Relaxed crystal structures

CrICl2 (C2/m), relaxed in r2SCAN+U+rVV10:
{"group": "C2/m", "cell": {"a": 6.065, "b": 11.449, "c": 6.239, "beta": 102.56}, "sites": [["Cr", "4g", 0, 0.174, 0], ["I", "4i", 0.22, 0, 0.2552], ["Cl", "8j", 0.2311, 0.3154, 0.2209]]}

Tl3CrCl5 (Cmcm), relaxed in r2SCAN+U+rVV10:
{"group": "Cmcm", "cell": {"a": 15.38, "b": 9.189, "c": 6.756}, "sites": [["Tl", "4c", 0, 0.4135, 0.25], ["Tl", "8g", 0.2042, 0.7601, 0.25], ["Cr", "4a", 0, 0, 0], ["Cl", "4c", 0, 0.7601, 0.25], ["Cl", "8e", 0.3331, 0, 0], ["Cl", "8g", 0.1044, 0.0844, 0.25]]}

KCrCl3 (P21/c), relaxed in r2SCAN+U+rVV10:
{"group": "P2_1/c", "cell": {"a": 3.999, "b": 13.932, "c": 8.625, "beta": 94.51}, "sites": [["K", "4e", 0.7749, 0.1729, 0.5641], ["Cr", "4e", 0.2399, 0.0511, 0.1629], ["Cl", "4e", 0.2696, 0.2052, 0.277], ["Cl", "4e", 0.7049, -0.0075, 0.3286], ["Cl", "4e", 0.7996, 0.1023, -0.0314]]}

BiCrCl6 (P63), relaxed in r2SCAN+U+rVV10:
{"group": "P6_3", "cell": {"a": 9.412, "c": 5.825}, "sites": [["Cr", "2a", 0, 0, 0], ["Bi", "2b", "1/3", "2/3", 0.9855], ["Cl", "6c", 0.1682, 0.2144, 0.2498], ["Cl", "6c", 0.4783, 0.0944, 0.2546]]}

Tl3CrCl5 (I4/mcm), relaxed in r2SCAN+U+rVV10:
{"group": "I4/mcm", "cell": {"a": 8.444, "c": 13.952}, "sites": [["Tl", "4a", 0, 0, 0.25], ["Tl", "8h", 0.6552, 0.1552, 0], ["Cr", "4b", 0, 0.5, 0.25], ["Cl", "4c", 0, 0, 0], ["Cl", "16l", 0.1629, 0.6629, 0.1564]]}

Tl3CrCl5 (P4/mbm), relaxed in r2SCAN+U+rVV10:
{"group": "P4/mbm", "cell": {"a": 7.935, "c": 7.922}, "sites": [["Tl", "2a", 0, 0, 0], ["Tl", "4h", 0.6532, 0.1532, 0.5], ["Cr", "2d", 0, 0.5, 0], ["Cl", "2b", 0, 0, 0.5], ["Cl", "8k", 0.1524, 0.6524, 0.2042]]}

Tl3CrCl5 (P4bm), relaxed in r2SCAN+U+rVV10:
{"group": "P4bm", "cell": {"a": 8.043, "c": 7.859}, "sites": [["Tl", "2a", 0, 0, 0.031], ["Tl", "4c", 0.1552, 0.3448, 0.4751], ["Cr", "2b", 0.5, 0, -0.0365], ["Cl", "2a", 0, 0, 0.4264], ["Cl", "4c", 0.148, 0.648, 0.1741], ["Cl", "4c", 0.1506, 0.6506, 0.7591]]}
